Relaxed surfaces of Y3Sc5O12 (Ia-3d)

Miller indices refer to the conventional cell with roughly a = 12.7 Å. A slab's termination, or an adsorbate's site, needn't be the most stable one. Unless it was free, the lattice is the bulk crystal's, which may come from another functional.

A (100) slab with Sc3Y5O12 beyond the crystal's formula (O96Sc38Y26), relaxed in r2SCAN:
160
Lattice="12.7752 0 0 0 12.7752 0 0 0 28.0752" pbc="T T F"
Y 6.388 3.194 7.888
Y 0 9.581 7.888
O 8.609 3.002 8.073
O 4.166 3.386 8.073
O 10.554 9.389 8.073
O 2.221 9.774 8.073
O 10.816 0.167 8.645
O 1.959 6.221 8.645
O 8.347 6.554 8.645
O 4.428 12.609 8.645
O 0.928 1.898 8.979
O 11.847 4.49 8.979
O 5.459 8.285 8.979
O 7.316 10.878 8.979
Sc 9.551 1.599 9.135
Sc 3.224 4.789 9.135
Sc 9.612 7.987 9.135
Sc 3.163 11.176 9.135
Sc 0.001 0.202 9.381
Y 3.131 1.614 9.395
Y 9.644 4.774 9.395
Sc -0.001 6.186 9.381
Sc 6.386 6.59 9.381
Y 3.257 8.002 9.395
Y 9.519 11.161 9.395
Sc 6.389 12.573 9.381
O 6.021 1.861 9.457
O 6.754 4.527 9.457
O 0.366 8.249 9.457
O 12.409 10.914 9.457
O 8.351 0.329 10.055
O 4.424 6.059 10.055
O 10.812 6.716 10.055
O 1.963 12.447 10.055
O 10.315 2.793 10.505
O 2.461 3.595 10.505
O 8.848 9.18 10.505
O 3.927 9.983 10.505
Y 0 3.194 10.598
Y 6.388 9.581 10.598
Sc 6.388 3.194 10.877
Sc 0 9.581 10.877
O 12.482 0.833 11.234
O 0.293 5.555 11.234
O 6.681 7.22 11.234
O 6.095 11.943 11.234
O 3.578 1.308 11.645
O 9.198 5.08 11.645
O 2.81 7.695 11.645
O 9.965 11.468 11.645
O 7.636 2.457 12.164
O 5.139 3.931 12.164
O 11.526 8.845 12.164
O 1.249 10.318 12.164
Sc 11.179 0.012 12.442
Sc 3.171 3.228 12.445
Sc 9.604 3.16 12.445
Sc 1.596 6.375 12.442
Sc 7.984 6.4 12.442
Sc 9.559 9.547 12.445
Sc 3.216 9.616 12.445
Sc 4.791 12.763 12.442
Y 1.602 0.011 12.462
Y 4.785 6.399 12.462
Y 11.173 6.376 12.462
Y 7.99 12.764 12.462
O 1.294 2.394 12.788
O 11.481 3.993 12.788
O 5.093 8.782 12.788
O 7.682 10.381 12.788
O 9.866 1.219 13.215
O 2.91 5.168 13.215
O 9.297 7.607 13.215
O 3.478 11.556 13.215
O 6.095 0.753 13.667
O 6.68 5.634 13.667
O 0.293 7.141 13.667
O 12.482 12.022 13.667
Sc 0 3.194 14.038
Y 6.388 3.194 14.038
Y 0 9.581 14.038
Sc 6.388 9.581 14.038
O 3.947 2.901 14.409
O 8.828 3.487 14.409
O 2.441 9.289 14.409
O 10.335 9.874 14.409
O 1.975 0.284 14.86
O 10.801 6.103 14.86
O 4.413 6.672 14.86
O 8.362 12.491 14.86
O 11.976 1.899 15.287
O 0.799 4.488 15.287
O 7.187 8.287 15.287
O 5.588 10.876 15.287
Sc 0.034 0.022 15.631
Sc 3.182 1.598 15.634
Y 9.593 1.591 15.613
Y 3.183 4.796 15.613
Sc 9.594 4.79 15.634
Sc 6.353 6.41 15.631
Sc 12.741 6.365 15.631
Sc 3.206 7.985 15.634
Y 9.57 7.979 15.613
Y 3.205 11.184 15.613
Sc 9.569 11.178 15.634
Sc 6.422 12.753 15.631
O 7.124 1.945 15.912
O 5.651 4.443 15.912
O 12.038 8.333 15.912
O 0.737 10.83 15.912
O 4.501 0.384 16.43
O 8.274 6.004 16.43
O 1.886 6.771 16.43
O 10.889 12.391 16.43
O 2.361 2.901 16.842
O 10.414 3.487 16.842
O 4.026 9.288 16.842
O 8.749 9.874 16.842
Sc 6.388 3.194 17.198
Sc 0 9.581 17.198
Y 0 3.194 17.477
Y 6.388 9.581 17.477
O 0.401 0.733 17.57
O 12.374 5.654 17.57
O 5.986 7.121 17.57
O 6.789 12.042 17.57
O 9.253 1.23 18.021
O 3.522 5.157 18.021
O 9.91 7.618 18.021
O 2.865 11.545 18.021
O 5.055 2.827 18.618
O 7.72 3.56 18.618
O 1.333 9.215 18.618
O 11.442 9.948 18.618
Y 11.195 0.063 18.68
Sc 2.992 3.195 18.695
Sc 9.783 3.193 18.695
Y 1.58 6.325 18.68
Y 7.967 6.45 18.68
Sc 3.396 9.583 18.695
Sc 9.379 9.58 18.695
Y 4.808 12.712 18.68
Sc 7.982 0.03 18.941
Sc 4.793 6.357 18.941
Sc 11.18 6.418 18.941
Sc 1.595 12.745 18.941
O 11.479 2.266 19.096
O 1.296 4.122 19.096
O 7.684 8.653 19.096
O 5.091 10.51 19.096
O 3.027 1.235 19.431
O 9.748 5.153 19.431
O 3.36 7.622 19.431
O 9.415 11.541 19.431
O 6.58 0.972 20.003
O 6.195 5.415 20.003
O 12.583 7.36 20.003
O 0.192 11.803 20.003
Y 6.388 3.194 20.187
Y 0 9.581 20.187

A (100) slab with Sc4 beyond the crystal's formula (O192Sc84Y48), relaxed in r2SCAN:
324
Lattice="18.0669 0 0 0 18.0669 0 0 0 28.0752" pbc="T T F"
Sc 16.27 7.299 7.532
Sc 6.314 15.284 7.532
O 17.682 8.658 7.723
O 4.901 13.925 7.723
Y 2.258 2.258 7.769
Y 11.292 2.258 7.78
Sc 7.187 7.758 7.839
Sc 15.397 14.825 7.839
O 8.907 8.829 7.889
O 13.676 13.755 7.889
O 9.736 0.67 8.042
O 12.848 3.847 8.042
O 0.689 0.598 8.235
O 3.828 3.919 8.235
O 6.347 9.82 8.4
O 16.236 12.763 8.4
O 12.289 7.388 8.577
O 10.295 15.196 8.577
O 15.209 1.14 8.737
O 7.374 3.376 8.737
O 16.392 5.784 8.727
O 6.192 16.799 8.727
O 1.359 5.958 8.869
O 5.505 7.227 8.906
Sc 1.016 7.863 8.933
O 15.272 8.209 8.898
O 7.312 14.375 8.898
Sc 3.501 14.721 8.933
O 17.078 15.357 8.906
O 3.158 16.626 8.869
Sc 12.392 5.492 9.041
O 8.167 6.463 8.96
O 14.417 16.121 8.96
Sc 10.192 17.091 9.041
Sc 8.121 10.135 9.137
Sc 14.462 12.448 9.137
Sc 17.122 1.243 9.217
Sc 5.462 3.273 9.217
Sc 8.915 4.593 9.294
Sc 17.947 4.628 9.321
Y 3.58 5.873 9.31
O 2.921 8.177 9.263
Sc 4.653 9.14 9.344
Sc 17.93 13.443 9.344
O 1.596 14.406 9.263
Y 0.937 16.711 9.31
Sc 4.637 17.956 9.321
Sc 13.669 17.991 9.294
O 3.203 1.29 9.41
Y 8.081 1.377 9.424
Y 14.503 3.14 9.424
O 1.313 3.227 9.41
Y 10.204 7.788 9.411
Sc 13.379 8.889 9.379
Y 16.798 10.067 9.382
Y 5.786 12.516 9.382
Sc 9.204 13.694 9.379
Y 12.379 14.796 9.411
O 12.676 1.747 9.635
O 9.908 2.77 9.635
O 4.001 11.099 9.631
O 0.516 11.485 9.631
O 11.507 9.672 9.716
O 11.076 12.911 9.716
O 14.563 10.587 9.816
O 8.021 11.996 9.816
O 10.655 5.606 10.024
O 11.928 16.978 10.024
O 5.856 1.481 10.073
O 16.727 3.036 10.073
O 13.866 5.236 10.407
O 17.852 8.346 10.435
O 4.732 14.238 10.435
O 8.718 17.348 10.407
O 5.303 4.812 10.526
O 17.281 17.772 10.526
O 8.182 8.798 10.575
Sc 2.258 11.292 10.619
O 14.402 13.786 10.575
Y 15.7 6.723 10.734
Y 6.884 15.86 10.734
Sc 2.258 2.258 10.825
Sc 11.292 11.292 10.769
Sc 11.292 2.258 10.906
Y 6.778 6.727 10.854
Y 15.806 15.857 10.854
O 8.276 4.925 11.24
O 17.616 5.326 11.22
O 13.849 8.263 11.237
O 8.735 14.32 11.237
O 4.968 17.258 11.22
O 14.307 17.659 11.24
O 5.123 8.691 11.262
O 17.46 13.893 11.262
O 2.955 5.861 11.579
O 1.562 16.723 11.579
O 7.99 1.645 11.748
O 14.593 2.872 11.748
O 16.758 10.601 11.684
O 5.825 11.982 11.684
O 10.549 7.801 11.754
O 12.034 14.783 11.754
O 1.97 9.897 12.04
O 2.547 12.687 12.04
O 9.852 10.974 12.107
O 12.731 11.61 12.107
O 10.968 0.825 12.184
O 0.897 1.794 12.157
O 3.62 2.722 12.157
O 11.615 3.692 12.184
Sc 1.119 5.696 12.327
Sc 0.011 9.055 12.345
Sc 4.506 13.528 12.345
Sc 3.398 16.888 12.327
Y 5.702 1.09 12.439
Y 16.882 3.427 12.439
Sc 13.515 4.535 12.431
Sc 8.994 9.032 12.447
Sc 13.59 13.551 12.447
Sc 9.069 18.049 12.431
Sc 14.707 1.069 12.472
Sc 7.877 3.448 12.472
Sc 4.512 4.549 12.469
Y 10.176 5.615 12.455
Sc 12.362 7.916 12.471
Sc 5.639 10.184 12.456
Y 14.622 10.176 12.479
Y 7.962 12.407 12.479
Sc 16.944 12.399 12.456
Sc 10.221 14.668 12.471
Y 12.408 16.969 12.455
Sc 0.005 18.035 12.469
Y 3.409 7.94 12.629
O 16.188 8.153 12.635
O 6.396 14.43 12.635
Y 1.108 14.644 12.629
O 15.418 5.31 12.731
O 7.165 17.274 12.731
O 5.32 6.45 12.818
O 8.141 7.153 12.79
O 14.443 15.43 12.79
O 17.264 16.133 12.818
O 16.507 1.145 13.232
O 6.076 3.371 13.232
O 12.395 6.123 13.219
O 1.17 7.472 13.188
O 3.347 15.112 13.188
O 10.189 16.46 13.219
O 7.416 10.171 13.275
O 15.168 12.413 13.275
O 3.748 0.265 13.602
O 0.769 4.252 13.602
O 13.236 0.741 13.699
O 9.347 3.776 13.699
O 12.764 9.377 13.703
O 9.819 13.206 13.703
O 4.21 9.833 13.762
O 0.307 12.751 13.762
Y 2.258 2.258 14.038
Y 11.292 2.258 14.038
Sc 15.825 6.778 13.969
Y 2.258 11.292 14.038
Y 11.292 11.292 14.038
Sc 6.758 15.805 13.969
Sc 6.758 6.778 14.106
Sc 15.825 15.805 14.106
O 0.307 9.833 14.313
O 4.21 12.751 14.313
O 9.347 0.741 14.376
O 13.236 3.776 14.376
O 9.819 9.377 14.373
O 12.764 13.206 14.373
O 0.769 0.265 14.473
O 3.748 4.252 14.473
O 6.076 1.145 14.843
O 16.507 3.371 14.843
O 15.168 10.171 14.8
O 7.416 12.413 14.8
O 10.189 6.123 14.856
O 3.347 7.472 14.887
O 1.17 15.112 14.887
O 12.395 16.46 14.856
O 7.165 5.31 15.345
O 17.264 6.45 15.257
O 14.443 7.153 15.286
O 8.141 15.43 15.286
O 5.32 16.133 15.257
O 15.418 17.274 15.345
Y 1.108 7.94 15.446
O 6.396 8.153 15.44
O 16.188 14.43 15.44
Y 3.409 14.644 15.446
Sc 7.877 1.069 15.603
Y 16.882 1.09 15.636
Y 5.702 3.427 15.636
Sc 14.707 3.448 15.603
Sc 0.005 4.549 15.606
Sc 9.069 4.535 15.644
Y 12.408 5.615 15.62
Sc 10.221 7.916 15.605
Sc 13.59 9.032 15.628
Y 7.962 10.176 15.596
Sc 16.944 10.184 15.62
Sc 5.639 12.399 15.62
Y 14.622 12.407 15.596
Sc 8.994 13.551 15.628
Sc 12.362 14.668 15.605
Y 10.176 16.969 15.62
Sc 4.512 18.035 15.606
Sc 13.515 18.049 15.644
Sc 3.398 5.696 15.748
Sc 4.506 9.055 15.731
Sc 0.011 13.528 15.731
Sc 1.119 16.888 15.748
O 11.615 0.825 15.891
O 3.62 1.794 15.918
O 0.897 2.722 15.918
O 10.968 3.692 15.891
O 2.547 9.897 16.035
O 12.731 10.974 15.969
O 9.852 11.61 15.969
O 1.97 12.687 16.035
O 14.593 1.645 16.327
O 7.99 2.872 16.327
O 12.034 7.801 16.322
O 10.549 14.783 16.322
O 5.825 10.601 16.391
O 16.758 11.982 16.391
O 1.562 5.861 16.497
O 2.955 16.723 16.497
O 14.307 4.925 16.835
O 8.735 8.263 16.838
O 17.46 8.691 16.814
O 5.123 13.893 16.814
O 13.849 14.32 16.838
O 8.276 17.659 16.835
O 4.968 5.326 16.856
O 17.616 17.258 16.856
Sc 11.292 2.258 17.169
Y 15.806 6.727 17.222
Y 6.778 15.857 17.222
Sc 2.258 2.258 17.25
Y 6.884 6.723 17.341
Sc 11.292 11.292 17.306
Y 15.7 15.86 17.341
O 17.281 4.812 17.549
O 14.402 8.798 17.5
Sc 2.258 11.292 17.456
O 8.182 13.786 17.5
O 5.303 17.772 17.549
O 4.732 8.346 17.641
O 17.852 14.238 17.641
O 8.718 5.236 17.668
O 13.866 17.348 17.668
O 16.727 1.481 18.002
O 5.856 3.036 18.002
O 11.928 5.606 18.051
O 10.655 16.978 18.051
O 8.021 10.587 18.259
O 14.563 11.996 18.259
O 9.908 1.747 18.44
O 12.676 2.77 18.44
O 11.076 9.672 18.359
O 0.516 11.099 18.444
O 4.001 11.485 18.444
O 11.507 12.911 18.359
O 1.313 1.29 18.665
Y 14.503 1.377 18.651
Y 8.081 3.14 18.651
O 3.203 3.227 18.665
Y 12.379 7.788 18.664
Sc 9.204 8.889 18.696
Sc 17.93 9.14 18.731
Y 5.786 10.067 18.693
Y 16.798 12.516 18.693
Sc 4.653 13.443 18.731
Sc 13.379 13.694 18.696
Y 10.204 14.796 18.664
Sc 4.637 4.628 18.754
Sc 13.669 4.593 18.781
Y 0.937 5.873 18.765
O 1.596 8.177 18.812
O 2.921 14.406 18.812
Y 3.58 16.711 18.765
Sc 8.915 17.991 18.781
Sc 17.947 17.956 18.754
Sc 5.462 1.243 18.858
Sc 17.122 3.273 18.858
Sc 14.462 10.135 18.938
Sc 8.121 12.448 18.938
Sc 10.192 5.492 19.034
Sc 12.392 17.091 19.034
O 14.417 6.463 19.116
Sc 3.501 7.863 19.142
Sc 1.016 14.721 19.142
O 8.167 16.121 19.116
O 3.158 5.958 19.206
O 17.078 7.227 19.169
O 7.312 8.209 19.177
O 15.272 14.375 19.177
O 5.505 15.357 19.169
O 1.359 16.626 19.206
O 7.374 1.14 19.338
O 15.209 3.376 19.338
O 6.192 5.784 19.348
O 16.392 16.799 19.348
O 10.295 7.388 19.498
O 12.289 15.196 19.498
O 16.236 9.82 19.675
O 6.347 12.763 19.675
O 3.828 0.598 19.84
O 0.689 3.919 19.84
O 12.848 0.67 20.033
O 9.736 3.847 20.033
Sc 15.397 7.758 20.236
O 13.676 8.829 20.186
O 8.907 13.755 20.186
Sc 7.187 14.825 20.236
Y 2.258 2.258 20.306
Y 11.292 2.258 20.296
O 4.901 8.658 20.353
O 17.682 13.925 20.353
Sc 6.314 7.299 20.543
Sc 16.27 15.284 20.543

A (100) slab with Sc4 beyond the crystal's formula (O192Sc84Y48, net moment 12 μB), relaxed in r2SCAN:
324
Lattice="18.0669 0 0 0 18.0669 0 0 0 28.0752" pbc="T T F"
Sc 16.267 7.373 7.532
Sc 6.316 15.21 7.532
Sc 7.256 7.529 7.722
O 17.703 8.711 7.742
O 4.881 13.872 7.742
Sc 15.328 15.055 7.722
Y 2.258 2.258 7.812
Y 11.292 2.258 7.806
O 8.821 8.785 7.869
O 13.762 13.798 7.869
O 9.769 0.64 8.023
O 12.815 3.877 8.023
O 0.674 0.597 8.24
O 3.843 3.919 8.24
O 12.267 7.404 8.566
O 6.236 10.279 8.56
O 16.348 12.305 8.56
O 10.317 15.179 8.566
O 15.183 1.159 8.721
O 7.4 3.358 8.721
O 16.389 5.798 8.699
O 6.195 16.786 8.699
O 1.357 5.996 8.828
O 5.547 7.317 8.835
O 17.036 15.266 8.835
O 3.16 16.587 8.828
O 15.28 8.268 8.928
O 7.304 14.315 8.928
Sc 12.422 5.526 9.046
O 8.187 6.42 9.014
Sc 1.017 7.909 8.96
Sc 3.5 14.674 8.96
O 14.397 16.164 9.014
Sc 10.161 17.057 9.046
Sc 8.073 10.121 9.132
Sc 14.51 12.463 9.132
Sc 17.101 1.214 9.209
Sc 5.482 3.303 9.209
Sc 17.951 4.651 9.297
Y 3.57 5.899 9.295
O 2.936 8.19 9.309
Sc 4.661 9.2 9.34
Sc 17.922 13.384 9.34
O 1.581 14.393 9.309
Y 0.947 16.685 9.295
Sc 4.632 17.933 9.297
Y 8.067 1.351 9.417
Y 14.516 3.166 9.417
Sc 8.905 4.576 9.363
Y 10.187 7.791 9.409
Sc 13.365 8.909 9.382
Y 16.774 10.156 9.364
Y 5.81 12.428 9.364
Sc 9.219 13.675 9.382
Y 12.397 14.792 9.409
Sc 13.679 18.008 9.363
O 3.148 1.229 9.462
O 1.369 3.288 9.462
O 12.654 1.762 9.59
O 9.93 2.755 9.59
O 11.467 9.658 9.726
O 3.947 11.12 9.695
O 0.569 11.464 9.695
O 11.117 12.926 9.726
O 14.43 10.626 9.901
O 8.153 11.958 9.901
O 5.847 1.488 10.04
O 16.736 3.029 10.04
O 10.663 5.584 9.978
O 11.92 16.999 9.978
O 13.881 5.24 10.402
O 8.702 17.343 10.402
O 5.312 4.851 10.505
O 17.845 8.304 10.466
O 4.738 14.28 10.466
O 17.272 17.732 10.505
O 8.16 8.795 10.593
O 14.423 13.788 10.593
Y 15.74 6.773 10.72
Sc 2.258 11.292 10.686
Y 6.844 15.81 10.72
Sc 2.258 2.258 10.847
Sc 11.292 11.292 10.765
Sc 11.292 2.258 10.904
Y 6.769 6.799 10.852
Y 15.815 15.785 10.852
O 17.629 5.312 11.202
O 13.839 8.242 11.227
O 5.141 8.681 11.246
O 17.443 13.903 11.246
O 8.745 14.342 11.227
O 4.954 17.271 11.202
O 8.288 4.902 11.269
O 14.295 17.682 11.269
O 2.951 5.857 11.571
O 1.565 16.726 11.571
O 8.008 1.655 11.713
O 14.576 2.861 11.713
O 10.543 7.771 11.745
O 16.733 10.599 11.684
O 5.851 11.985 11.684
O 12.041 14.812 11.745
O 1.968 9.881 12.096
O 9.881 10.954 12.137
O 12.703 11.629 12.137
O 2.548 12.703 12.096
O 10.976 0.823 12.171
O 0.888 1.789 12.166
O 3.629 2.728 12.166
O 11.608 3.693 12.171
Sc 1.118 5.713 12.326
Sc 18.056 9.056 12.35
Sc 4.528 13.528 12.35
Sc 3.399 16.871 12.326
Y 5.677 1.091 12.43
Y 16.906 3.425 12.43
Sc 13.525 4.538 12.415
Sc 5.667 10.181 12.444
Y 14.586 10.194 12.448
Y 7.997 12.39 12.448
Sc 16.916 12.403 12.444
Sc 9.059 18.046 12.415
Sc 14.706 1.084 12.5
Sc 7.878 3.433 12.5
Sc 4.518 4.567 12.46
Y 10.167 5.617 12.482
Sc 12.358 7.905 12.46
Sc 9.003 9.033 12.458
Sc 13.581 13.55 12.458
Sc 10.225 14.678 12.46
Y 12.416 16.967 12.482
Sc -0.001 18.016 12.46
Y 3.401 7.965 12.622
O 16.178 8.141 12.638
O 6.406 14.443 12.638
Y 1.116 14.618 12.622
O 15.431 5.284 12.736
O 7.153 17.299 12.736
O 5.329 6.455 12.811
O 8.149 7.141 12.792
O 14.435 15.442 12.792
O 17.255 16.128 12.811
O 16.515 1.152 13.228
O 6.069 3.365 13.228
O 12.396 6.112 13.221
O 1.162 7.473 13.203
O 3.355 15.111 13.203
O 10.187 16.471 13.221
O 7.435 10.17 13.276
O 15.149 12.414 13.276
O 3.751 0.258 13.596
O 0.766 4.258 13.596
O 13.232 0.757 13.723
O 9.352 3.76 13.723
O 12.759 9.36 13.689
O 4.239 9.83 13.747
O 0.278 12.753 13.747
O 9.824 13.223 13.689
Y 2.258 2.258 14.038
Y 11.292 2.258 14.038
Sc 15.819 6.766 13.968
Y 2.258 11.292 14.038
Y 11.292 11.292 14.038
Sc 6.765 15.817 13.968
Sc 6.765 6.766 14.107
Sc 15.819 15.817 14.107
O 0.278 9.83 14.329
O 4.239 12.753 14.329
O 9.352 0.757 14.352
O 13.232 3.76 14.352
O 9.824 9.36 14.387
O 12.759 13.223 14.387
O 0.766 0.258 14.479
O 3.751 4.258 14.479
O 6.069 1.152 14.848
O 16.515 3.365 14.848
O 15.149 10.17 14.799
O 7.435 12.414 14.799
O 10.187 6.112 14.854
O 3.355 7.473 14.872
O 1.162 15.111 14.872
O 12.396 16.471 14.854
O 7.153 5.284 15.339
O 17.255 6.455 15.264
O 14.435 7.141 15.283
O 8.149 15.442 15.283
O 5.329 16.128 15.264
O 15.431 17.299 15.339
O 6.406 8.141 15.437
O 16.178 14.443 15.437
Y 1.116 7.965 15.454
Y 3.401 14.618 15.454
Sc 7.878 1.084 15.575
Y 16.906 1.091 15.645
Y 5.677 3.425 15.645
Sc 14.706 3.433 15.575
Sc -0.001 4.567 15.615
Y 12.416 5.617 15.593
Sc 10.225 7.905 15.615
Sc 13.581 9.033 15.617
Y 7.997 10.194 15.627
Sc 16.916 10.181 15.631
Sc 5.667 12.403 15.631
Y 14.586 12.39 15.627
Sc 9.003 13.55 15.617
Sc 12.358 14.678 15.615
Y 10.167 16.967 15.593
Sc 4.518 18.016 15.615
Sc 9.059 4.538 15.66
Sc 3.399 5.713 15.75
Sc 4.528 9.056 15.725
Sc 18.056 13.528 15.725
Sc 1.118 16.871 15.75
Sc 13.525 18.046 15.66
O 11.608 0.823 15.904
O 3.629 1.789 15.909
O 0.888 2.728 15.909
O 10.976 3.693 15.904
O 12.703 10.954 15.938
O 9.881 11.629 15.938
O 2.548 9.881 15.979
O 1.968 12.703 15.979
O 12.041 7.771 16.33
O 10.543 14.812 16.33
O 14.576 1.655 16.362
O 8.008 2.861 16.362
O 5.851 10.599 16.391
O 16.733 11.985 16.391
O 1.565 5.857 16.504
O 2.951 16.726 16.504
O 14.295 4.902 16.806
O 8.745 8.242 16.848
O 17.443 8.681 16.829
O 5.141 13.903 16.829
O 13.839 14.342 16.848
O 8.288 17.682 16.806
O 4.954 5.312 16.873
O 17.629 17.271 16.873
Sc 2.258 2.258 17.228
Sc 11.292 2.258 17.171
Y 15.815 6.799 17.223
Y 6.769 15.785 17.223
Sc 11.292 11.292 17.31
Y 6.844 6.773 17.355
Sc 2.258 11.292 17.389
Y 15.74 15.81 17.355
O 14.423 8.795 17.482
O 8.16 13.788 17.482
O 17.272 4.851 17.57
O 4.738 8.304 17.609
O 17.845 14.28 17.609
O 5.312 17.732 17.57
O 8.702 5.24 17.673
O 13.881 17.343 17.673
O 16.736 1.488 18.035
O 5.847 3.029 18.035
O 11.92 5.584 18.097
O 10.663 16.999 18.097
O 8.153 10.626 18.174
O 14.43 11.958 18.174
O 11.117 9.658 18.349
O 11.467 12.926 18.349
O 0.569 11.12 18.38
O 3.947 11.464 18.38
O 9.93 1.762 18.485
O 12.654 2.755 18.485
O 1.369 1.229 18.613
O 3.148 3.288 18.613
Y 14.516 1.351 18.659
Y 8.067 3.166 18.659
Sc 13.679 4.576 18.712
Y 12.397 7.791 18.667
Sc 9.219 8.909 18.693
Sc 17.922 9.2 18.735
Y 5.81 10.156 18.711
Y 16.774 12.428 18.711
Sc 4.661 13.384 18.735
Sc 13.365 13.675 18.693
Y 10.187 14.792 18.667
Sc 8.905 18.008 18.712
Sc 4.632 4.651 18.778
Y 0.947 5.899 18.78
O 1.581 8.19 18.766
O 2.936 14.393 18.766
Y 3.57 16.685 18.78
Sc 17.951 17.933 18.778
Sc 5.482 1.214 18.866
Sc 17.101 3.303 18.866
Sc 14.51 10.121 18.943
Sc 8.073 12.463 18.943
Sc 10.161 5.526 19.03
Sc 12.422 17.057 19.03
O 14.397 6.42 19.061
Sc 3.5 7.909 19.115
O 7.304 8.268 19.147
O 15.28 14.315 19.147
Sc 1.017 14.674 19.115
O 8.187 16.164 19.061
O 3.16 5.996 19.247
O 17.036 7.317 19.24
O 5.547 15.266 19.24
O 1.357 16.587 19.247
O 7.4 1.159 19.354
O 15.183 3.358 19.354
O 6.195 5.798 19.376
O 16.389 16.786 19.376
O 10.317 7.404 19.51
O 16.348 10.279 19.515
O 6.236 12.305 19.515
O 12.267 15.179 19.51
O 3.843 0.597 19.835
O 0.674 3.919 19.835
O 12.815 0.64 20.052
O 9.769 3.877 20.052
O 13.762 8.785 20.207
O 8.821 13.798 20.207
Y 2.258 2.258 20.263
Y 11.292 2.258 20.269
O 4.881 8.711 20.333
O 17.703 13.872 20.333
Sc 15.328 7.529 20.354
Sc 7.256 15.055 20.354
Sc 6.316 7.373 20.543
Sc 16.267 15.21 20.543
